Relaxed crystal structures

Fe2AlGe (I4/mmm), relaxed in r2SCAN:
{"group": "I4/mmm", "cell": {"a": 4.329, "c": 5.348}, "sites": [["Fe", "4d", 0, 0.5, 0.25], ["Al", "2a", 0, 0, 0], ["Ge", "2b", 0, 0, 0.5]]}

MnFeAl (I4mm), relaxed in r2SCAN:
{"group": "I4mm", "cell": {"a": 3.054, "c": 8.542}, "sites": [["Fe", "2a", 0, 0, 0], ["Mn", "2a", 0, 0, 0.663], ["Al", "2a", 0, 0, 0.3419]]}

MnFe2Al2 (I4mm), relaxed in r2SCAN:
{"group": "I4mm", "cell": {"a": 3.084, "c": 13.716}, "sites": [["Fe", "2a", 0, 0, 0], ["Mn", "2a", 0, 0, 0.6006], ["Al", "2a", 0, 0, 0.2054], ["Fe", "2a", 0, 0, 0.8062], ["Al", "2a", 0, 0, 0.4058]]}

MnFeAl (P4/mmm), relaxed in r2SCAN:
{"group": "P4/mmm", "cell": {"a": 3.061, "c": 8.469}, "sites": [["Al", "1a", 0, 0, 0], ["Mn", "2h", 0.5, 0.5, 0.1788], ["Fe", "2g", 0, 0, 0.3444], ["Al", "1d", 0.5, 0.5, 0.5]]}

Fe2ZnAl (I4/mmm), relaxed in r2SCAN:
{"group": "I4/mmm", "cell": {"a": 3.637, "c": 7.69}, "sites": [["Fe", "4d", 0, 0.5, 0.25], ["Al", "2a", 0, 0, 0], ["Zn", "2b", 0, 0, 0.5]]}

MnFe4Al3 (I4/mmm), relaxed in r2SCAN:
{"group": "I4/mmm", "cell": {"a": 6.142, "c": 5.341}, "sites": [["Mn", "2a", 0, 0, 0], ["Fe", "8f", 0.25, 0.25, 0.25], ["Al", "2b", 0, 0, 0.5], ["Al", "4c", 0, 0.5, 0]]}

Fe2ZnAl3 (I4122), relaxed in r2SCAN:
{"group": "I4_122", "cell": {"a": 6.017, "c": 10.325}, "sites": [["Zn", "4a", 0, 0, 0], ["Al", "4b", 0, 0, 0.5], ["Al", "8c", 0, 0, 0.2458], ["Fe", "8f", 0.2558, 0.25, 0.125]]}
